Relaxed structures from a DFT study of these cases:
- interstitial B in NiSi2 (Fm-3m)
- B on Ni's site in NiSi2 (Fm-3m)
- B on Si's site in NiSi2 (Fm-3m)

They can include metastable forms and reference structures, such as a clean host or a free molecule. Learned potentials proposed many of the starting structures, and made any amorphous part.

A periodic cell (BNi64Si127), relaxed in r2SCAN:
192
Lattice="0 10.7726 10.7726 10.7726 0 10.7726 10.7726 10.7726 0" pbc="T T T"
Ni 0.035 0.035 0.035
Ni 2.658 2.658 0.035
Ni 5.38 5.38 0.002
Ni 8.086 8.086 0.002
B 1.347 1.347 1.347
Si 4.025 4.025 1.346
Si 6.733 6.733 1.345
Si 9.441 9.441 1.346
Ni 2.658 0.035 2.658
Ni 0.035 2.658 2.658
Ni 5.379 2.689 2.689
Ni 2.689 5.379 2.689
Ni 8.08 5.386 2.692
Ni 5.386 8.08 2.692
Ni 10.776 8.086 2.689
Ni 8.086 10.776 2.689
Si 4.025 1.346 4.025
Si 1.346 4.025 4.025
Si 4.038 4.038 4.038
Si 6.73 4.037 4.037
Si 4.037 6.73 4.037
Si 6.733 6.733 4.039
Si 9.429 6.735 4.037
Si 6.735 9.429 4.037
Si 9.428 9.428 4.038
Si 12.12 9.441 4.025
Si 9.441 12.12 4.025
Si 12.119 12.119 3.983
Ni 5.38 0.002 5.38
Ni 2.689 2.689 5.379
Ni 8.08 2.692 5.386
Ni 0.002 5.38 5.38
Ni 5.385 5.385 5.385
Ni 10.774 5.386 5.386
Ni 2.692 8.08 5.386
Ni 8.081 8.081 5.385
Ni 13.464 8.086 5.38
Ni 5.386 10.774 5.386
Ni 10.776 10.776 5.379
Ni 8.086 13.464 5.38
Si 6.733 1.345 6.733
Si 4.037 4.037 6.73
Si 6.733 4.039 6.733
Si 9.429 4.037 6.735
Si 1.345 6.733 6.733
Si 4.039 6.733 6.733
Si 6.733 6.733 6.733
Si 9.427 6.733 6.733
Si 12.121 6.733 6.733
Si 4.037 9.429 6.735
Si 6.733 9.427 6.733
Si 9.429 9.429 6.73
Si 12.119 9.429 6.729
Si 14.811 9.427 6.73
Si 6.733 12.121 6.733
Si 9.429 12.119 6.729
Si 12.119 12.119 6.721
Si 14.809 12.12 6.729
Si 9.427 14.811 6.73
Si 12.12 14.809 6.729
Ni 8.086 0.002 8.086
Ni 5.386 2.692 8.08
Ni 10.776 2.689 8.086
Ni 2.692 5.386 8.08
Ni 8.081 5.385 8.081
Ni 13.464 5.38 8.086
Ni 0.002 8.086 8.086
Ni 5.385 8.081 8.081
Ni 10.774 8.08 8.08
Ni 16.158 8.08 8.08
Ni 2.689 10.776 8.086
Ni 8.08 10.774 8.08
Ni 13.465 10.774 8.079
Ni 5.38 13.464 8.086
Ni 10.774 13.465 8.079
Ni 8.08 16.158 8.08
Si 9.441 1.346 9.441
Si 6.735 4.037 9.429
Si 9.428 4.038 9.428
Si 12.12 4.025 9.441
Si 4.037 6.735 9.429
Si 6.733 6.733 9.427
Si 9.429 6.73 9.429
Si 12.119 6.729 9.429
Si 14.811 6.73 9.427
Si 1.346 9.441 9.441
Si 4.038 9.428 9.428
Si 6.73 9.429 9.429
Si 9.426 9.426 9.426
Si 12.12 9.426 9.426
Si 14.812 9.426 9.426
Si 17.508 9.427 9.427
Si 4.025 12.12 9.441
Si 6.729 12.119 9.429
Si 9.426 12.12 9.426
Si 12.119 12.119 9.424
Si 14.812 12.119 9.426
Si 17.509 12.12 9.429
Si 6.73 14.811 9.427
Si 9.426 14.812 9.426
Si 12.119 14.812 9.426
Si 14.812 14.812 9.426
Si 9.427 17.508 9.427
Si 12.12 17.509 9.429
Ni 8.086 2.689 10.776
Ni 5.386 5.386 10.774
Ni 10.776 5.379 10.776
Ni 2.689 8.086 10.776
Ni 8.08 8.08 10.774
Ni 13.465 8.079 10.774
Ni 5.379 10.776 10.776
Ni 10.773 10.773 10.773
Ni 16.16 10.774 10.774
Ni 8.079 13.465 10.774
Ni 13.466 13.466 10.773
Ni 10.774 16.16 10.774
Si 9.441 4.025 12.12
Si 12.119 3.983 12.119
Si 6.733 6.733 12.121
Si 9.429 6.729 12.119
Si 12.119 6.721 12.119
Si 14.809 6.729 12.12
Si 4.025 9.441 12.12
Si 6.729 9.429 12.119
Si 9.426 9.426 12.12
Si 12.119 9.424 12.119
Si 14.812 9.426 12.119
Si 17.509 9.429 12.12
Si 3.983 12.119 12.119
Si 6.721 12.119 12.119
Si 9.424 12.119 12.119
Si 12.119 12.119 12.119
Si 14.815 12.119 12.119
Si 17.518 12.119 12.119
Si 20.256 12.119 12.119
Si 6.729 14.809 12.12
Si 9.426 14.812 12.119
Si 12.119 14.815 12.119
Si 14.812 14.812 12.12
Si 17.509 14.809 12.119
Si 9.429 17.509 12.12
Si 12.119 17.518 12.119
Si 14.809 17.509 12.119
Si 12.119 20.256 12.119
Ni 8.086 5.38 13.464
Ni 5.38 8.086 13.464
Ni 10.774 8.079 13.465
Ni 8.079 10.774 13.465
Ni 13.466 10.773 13.466
Ni 10.773 13.466 13.466
Ni 16.16 13.465 13.465
Ni 13.465 16.16 13.465
Si 9.427 6.73 14.811
Si 12.12 6.729 14.809
Si 6.73 9.427 14.811
Si 9.426 9.426 14.812
Si 12.119 9.426 14.812
Si 14.812 9.426 14.812
Si 6.729 12.12 14.809
Si 9.426 12.119 14.812
Si 12.119 12.119 14.815
Si 14.812 12.12 14.812
Si 17.509 12.119 14.809
Si 9.426 14.812 14.812
Si 12.12 14.812 14.812
Si 14.812 14.812 14.812
Si 17.508 14.811 14.811
Si 20.217 14.794 14.794
Si 12.119 17.509 14.809
Si 14.811 17.508 14.811
Si 17.506 17.506 14.81
Si 14.794 20.217 14.794
Ni 8.08 8.08 16.158
Ni 10.774 10.774 16.16
Ni 13.465 13.465 16.16
Ni 16.158 16.158 16.158
Si 9.427 9.427 17.508
Si 12.12 9.429 17.509
Si 9.429 12.12 17.509
Si 12.119 12.119 17.518
Si 14.809 12.119 17.509
Si 12.119 14.809 17.509
Si 14.811 14.811 17.508
Si 17.506 14.81 17.506
Si 14.81 17.506 17.506
Si 17.506 17.506 17.506
Si 20.201 17.506 17.506
Si 17.506 20.201 17.506
Si 14.794 14.794 20.217
Si 17.506 17.506 20.201
Si 20.217 20.217 20.217
Si 12.119 12.119 20.256
